Relaxed structures: In0.125Ga0.875As0.625Sb0.375/In0.25Al0.5625Ga0.1875As0.375Sb0.625 on InP(001)

Each layer is strained to the substrate's lattice, and an alloy is one quasirandom cell.

Bulk In0.25Al0.5625Ga0.1875As0.375Sb0.625, strained in its (001) plane (9 Al, 6 As, 3 Ga, 4 In and 10 Sb atoms), relaxed in r2SCAN+rVV10:
32
Lattice="8.3226 0 0 0 8.3226 0 0 0 12.4698" pbc="T T T"
Al 4.143 4.022 0.635
Al 0.019 4.263 0.61
Al 4.132 0.142 0.659
In 0.031 8.232 0.653
Sb 6.262 4.057 2.187
Sb 6.175 0.113 2.323
Sb 2.064 4.136 2.262
Sb 2.154 0.033 2.389
Al 2.098 6.214 3.867
In 6.202 6.194 3.899
Al 1.971 2.117 3.971
Ga 6.359 2.14 3.98
As 0.02 2.156 5.471
Sb 4.164 2.153 5.458
Sb 0.086 6.182 5.541
Sb 4.048 6.166 5.57
Ga 0.095 4.05 7.057
In 4.162 0.018 7.229
In 0.01 0.122 7.153
Al 4.036 4.135 7.156
As 2.061 4.117 8.605
Sb 6.25 4.142 8.576
As 2.065 0.008 8.785
As 6.265 0.019 8.781
Al 2.011 6.192 10.044
Al 2.171 2.099 10.06
Al 6.342 6.294 10.136
Ga 6.146 2.042 10.158
Sb 0.021 2.156 11.546
As 0.036 6.157 11.525
As 4.12 2.078 11.589
Sb 4.154 6.244 11.643

A superlattice of the two layers (14 Al, 24 As, 26 Ga, 8 In and 24 Sb atoms), relaxed in r2SCAN:
96
Lattice="8.3226 0 0 0 8.3226 0 0 0 36.3193" pbc="T T T"
Ga 0.012 0.114 0.722
Ga 4.142 0.051 0.839
Ga 0.01 4.053 0.789
Ga 4.146 4.112 0.946
As 6.274 0.039 2.111
As 2.041 0.059 2.179
As 6.284 4.121 2.215
As 2.033 4.106 2.278
Ga 1.974 6.284 3.539
Ga 6.334 6.281 3.471
Ga 6.255 2.034 3.579
Ga 2.061 2.036 3.671
As 4.202 1.984 4.975
As 8.278 1.986 4.995
Sb 4.189 6.322 4.982
As 8.28 6.345 4.959
Ga 8.23 0.003 6.449
In 8.242 4.173 6.444
Ga 4.267 0.104 6.548
In 4.262 4.046 6.564
Sb 2.053 0.042 7.992
As 6.283 0.033 7.991
Sb 2.049 4.13 8.184
As 6.294 4.135 8.179
Ga 6.252 6.286 9.414
Ga 6.346 2.042 9.521
Ga 2.085 6.301 9.582
Ga 1.955 2.028 9.697
Sb 4.192 2.043 11.067
As 8.271 2.05 11.099
Sb 4.21 6.278 11.07
Sb 8.285 6.27 11.072
Ga 8.296 4.068 12.536
Ga 8.292 0.091 12.59
Ga 4.185 4.156 12.596
Ga 4.191 0.004 12.684
As 2.072 4.14 13.915
As 2.054 0.019 13.972
As 6.271 0.024 14.039
As 6.251 4.135 13.969
Ga 2.082 2.095 15.343
Ga 2.013 6.224 15.296
Ga 6.315 6.22 15.332
Ga 6.24 2.1 15.403
As 0.023 2.161 16.709
As 0.012 6.153 16.728
As 4.136 2.084 16.777
Sb 4.158 6.246 16.856
In 0.013 0.005 18.212
Al 0.029 4.144 18.154
Al 4.147 0.158 18.311
Al 4.136 4.013 18.294
Sb 6.292 4.029 19.786
Sb 6.197 0.133 19.949
Sb 2.033 4.115 19.875
Sb 2.127 0.049 19.984
Al 2.072 6.216 21.454
In 6.225 6.183 21.485
Al 1.968 2.112 21.599
Ga 6.361 2.145 21.616
As 0.022 2.152 23.103
Sb 4.161 2.152 23.083
Sb 4.047 6.163 23.143
Sb 0.087 6.177 23.158
Ga 0.096 4.051 24.682
In 4.165 0.002 24.837
In 0.01 0.111 24.776
Al 4.037 4.147 24.765
As 2.066 4.123 26.223
Sb 6.247 4.148 26.198
As 2.07 0.005 26.404
As 6.262 0.016 26.404
Al 2.17 2.103 27.677
Al 2.012 6.192 27.669
Ga 6.149 2.044 27.782
Al 6.341 6.295 27.765
As 4.116 2.082 29.209
Sb 0.027 2.155 29.179
As 0.038 6.153 29.152
Sb 4.151 6.239 29.269
Al 4.12 0.143 30.742
Al 4.145 4.02 30.735
Al 0.017 4.265 30.717
In 0.048 8.223 30.758
Sb 6.257 4.064 32.298
Sb 6.165 0.116 32.388
Sb 2.067 4.141 32.368
Sb 2.17 0.026 32.507
Al 2.121 6.203 33.996
In 6.17 6.22 33.993
Al 1.962 2.125 34.075
Ga 6.349 2.12 34.064
Sb 4.163 2.126 35.566
As 8.321 2.104 35.562
Sb 0.068 6.226 35.617
Sb 4.061 6.206 35.736
